Relaxed surfaces of TiO2 (P21/c)

Miller indices refer to the conventional cell with roughly a = 4.8 Å, b = 4.9 Å, c = 5.1 Å, beta = 100.0°. A slab's termination, or an adsorbate's site, needn't be the most stable one. Unless it was free, the lattice is the bulk crystal's, which may come from another functional.

A (11-1) slab (24 O and 12 Ti atoms), relaxed in r2SCAN:
36
Lattice="6.339 0 0 2.986 6.1518 0 0 0 22.9698" pbc="T T F"
O 6.118 4.705 7.327
O 4.479 2.484 7.822
O 8.876 5.514 7.765
O 1.624 0.459 8.207
Ti 4.516 4.658 8.231
O 7.347 2.694 8.394
Ti 6.064 1.146 8.472
Ti 2.873 1.904 8.698
Ti 7.378 4.59 8.656
O 4.184 0.508 9.192
O 3.013 3.725 9.393
O 5.598 4.495 9.694
O 6.293 0.942 10.293
O 2.54 1.603 10.659
O 7.68 4.835 10.861
Ti 4.436 0.801 11.125
O 4.633 2.649 11.314
Ti 2.708 3.539 11.356
Ti 5.882 4.123 11.613
O 3.958 5.012 11.656
Ti 1.169 0.709 11.844
O 7.25 2.826 12.109
O 6.051 6.058 12.311
O 5.651 0.567 12.677
O 2.993 3.166 13.276
O 5.577 3.936 13.577
O 1.421 1.001 13.777
Ti 7.551 3.071 14.313
Ti 5.718 5.757 14.272
Ti 5.88 0.363 14.497
O 7.583 4.967 14.575
Ti 4.075 3.003 14.739
O 3.981 1.051 14.763
O 4.112 5.177 15.148
O 6.054 2.147 15.205
O 2.472 2.957 15.643

A (11-1) slab with OH added as an adsorbate (1 H, 25 O and 12 Ti atoms, net moment 1 μB), relaxed in r2SCAN with the first 20 atoms held:
38
Lattice="6.339 0 0 2.986 6.1518 0 0 0 22.9698" pbc="T T F"
O 6.118 4.705 6.077
O 8.876 5.514 6.515
O 4.479 2.484 6.572
O 1.624 0.459 6.957
Ti 4.516 4.658 6.981
O 7.347 2.694 7.144
Ti 6.064 1.146 7.222
Ti 2.873 1.904 7.448
Ti 7.378 4.59 7.406
O 4.184 0.508 7.942
O 3.013 3.725 8.143
O 5.598 4.495 8.444
O 6.293 0.942 9.043
O 2.54 1.603 9.409
O 7.68 4.835 9.611
Ti 4.436 0.801 9.875
O 4.633 2.649 10.064
Ti 2.708 3.539 10.106
Ti 5.882 4.123 10.363
O 3.958 5.012 10.406
Ti 1.135 0.762 10.681
O 7.225 2.825 10.943
O 6.033 6.111 11.061
O 5.66 0.598 11.391
O 3.008 3.12 12.063
O 5.218 4.116 12.156
O 1.353 0.839 12.711
Ti 7.759 3.056 13.143
O 7.515 4.919 13.089
Ti 5.786 5.775 13.153
Ti 5.687 0.504 13.367
O 3.935 1.122 13.645
Ti 4.222 3.137 13.563
O 6.013 2.408 13.724
O 4.911 4.76 14.397
O 2.57 3.119 14.485
O 9.156 6.093 14.986
H 3.568 5.529 15.24

A (11-1) slab with OH added as an adsorbate (1 H, 25 O and 12 Ti atoms, net moment 1 μB), relaxed in r2SCAN with the first 20 atoms held:
38
Lattice="6.339 0 0 2.986 6.1518 0 0 0 22.9698" pbc="T T F"
O 6.118 4.705 6.077
O 8.876 5.514 6.515
O 4.479 2.484 6.572
O 1.624 0.459 6.957
Ti 4.516 4.658 6.981
O 7.347 2.694 7.144
Ti 6.064 1.146 7.222
Ti 2.873 1.904 7.448
Ti 7.378 4.59 7.406
O 4.184 0.508 7.942
O 3.013 3.725 8.143
O 5.598 4.495 8.444
O 6.293 0.942 9.043
O 2.54 1.603 9.409
O 7.68 4.835 9.611
Ti 4.436 0.801 9.875
O 4.633 2.649 10.064
Ti 2.708 3.539 10.106
Ti 5.882 4.123 10.363
O 3.958 5.012 10.406
Ti 1.24 0.688 10.621
O 7.214 2.83 10.949
O 6.074 6.051 11.004
O 5.682 0.57 11.391
O 3.026 2.96 12.005
O 5.368 4.042 12.366
O 1.447 0.864 12.612
Ti 5.854 0.291 13.148
Ti 7.651 2.943 13.106
O 7.598 4.843 13.124
Ti 5.78 5.685 13.36
O 4.053 0.97 13.534
Ti 4.12 2.915 13.468
O 3.812 4.972 13.703
O 6.048 2.161 13.846
O 2.511 2.842 14.434
O 5.807 5.299 15.153
H 6.622 5.442 15.645

A (11-1) slab (24 O and 12 Ti atoms), relaxed in r2SCAN with the first 20 atoms held:
36
Lattice="6.339 0 0 2.986 6.1518 0 0 0 22.9698" pbc="T T F"
O 6.118 4.705 6.077
O 8.876 5.514 6.515
O 4.479 2.484 6.572
O 1.624 0.459 6.957
Ti 4.516 4.658 6.981
O 7.347 2.694 7.144
Ti 6.064 1.146 7.222
Ti 2.873 1.904 7.448
Ti 7.378 4.59 7.406
O 4.184 0.508 7.942
O 3.013 3.725 8.143
O 5.598 4.495 8.444
O 6.293 0.942 9.043
O 2.54 1.603 9.409
O 7.68 4.835 9.611
Ti 4.436 0.801 9.875
O 4.633 2.649 10.064
Ti 2.708 3.539 10.106
Ti 5.882 4.123 10.363
O 3.958 5.012 10.406
Ti 1.195 0.705 10.619
O 7.281 2.8 10.894
O 6.057 6.086 11.063
O 5.639 0.592 11.415
O 3.032 3.206 12.087
O 5.526 3.985 12.251
O 1.372 0.836 12.656
Ti 5.769 5.692 13.109
Ti 5.722 0.449 13.208
Ti 7.73 3.033 13.162
O 7.639 4.959 13.378
O 3.99 1.085 13.5
Ti 4.255 3.114 13.54
O 6.047 2.227 13.932
O 4.574 4.883 14.26
O 2.553 2.937 14.463

A (11-1) slab (24 O and 12 Ti atoms), relaxed in HSE06+D4 with the first 20 atoms held:
36
Lattice="6.339 0 0 2.986 6.1518 0 0 0 22.9698" pbc="T T F"
O 6.118 4.705 6.077
O 8.876 5.514 6.515
O 4.479 2.484 6.572
O 1.624 0.459 6.957
Ti 4.516 4.658 6.981
O 7.347 2.694 7.144
Ti 6.064 1.146 7.222
Ti 2.873 1.904 7.448
Ti 7.378 4.59 7.406
O 4.184 0.508 7.942
O 3.013 3.725 8.143
O 5.598 4.495 8.444
O 6.293 0.942 9.043
O 2.54 1.603 9.409
O 7.68 4.835 9.611
Ti 4.436 0.801 9.875
O 4.633 2.649 10.064
Ti 2.708 3.539 10.106
Ti 5.882 4.123 10.363
O 3.958 5.012 10.406
Ti 1.163 0.694 10.559
O 7.252 2.844 10.851
O 6.051 6.043 11.029
O 5.661 0.565 11.394
O 2.986 3.166 11.993
O 5.573 3.942 12.31
O 1.431 1.003 12.463
Ti 7.551 3.085 13.004
Ti 5.716 5.761 12.972
Ti 5.911 0.359 13.197
O 7.581 4.962 13.269
O 3.989 1.047 13.447
Ti 4.063 2.957 13.435
O 4.105 5.224 13.831
O 6.072 2.126 13.884
O 2.488 2.952 14.328

A (11-1) slab with OH added as an adsorbate (1 H, 25 O and 12 Ti atoms, net moment 1 μB), relaxed in HSE06+D4 with the first 20 atoms held:
38
Lattice="6.339 0 0 2.986 6.1518 0 0 0 22.9698" pbc="T T F"
O 6.118 4.705 6.077
O 8.876 5.514 6.515
O 4.479 2.484 6.572
O 1.624 0.459 6.957
Ti 4.516 4.658 6.981
O 7.347 2.694 7.144
Ti 6.064 1.146 7.222
Ti 2.873 1.904 7.448
Ti 7.378 4.59 7.406
O 4.184 0.508 7.942
O 3.013 3.725 8.143
O 5.598 4.495 8.444
O 6.293 0.942 9.043
O 2.54 1.603 9.409
O 7.68 4.835 9.611
Ti 4.436 0.801 9.875
O 4.633 2.649 10.064
Ti 2.708 3.539 10.106
Ti 5.882 4.123 10.363
O 3.958 5.012 10.406
Ti 1.135 0.808 10.665
O 7.206 2.826 10.917
O 6.025 6.123 11.024
O 5.666 0.594 11.354
O 2.969 3.123 12.02
O 5.092 4.213 12.068
O 1.344 0.864 12.654
O 7.469 4.918 13.008
Ti 7.736 3.084 13.101
Ti 5.772 5.801 13.103
Ti 5.666 0.544 13.308
Ti 4.195 3.162 13.499
O 3.92 1.142 13.578
O 5.978 2.438 13.6
O 4.922 4.767 14.32
O 2.567 3.146 14.417
O 9.155 6.114 14.889
H 3.565 5.543 15.125
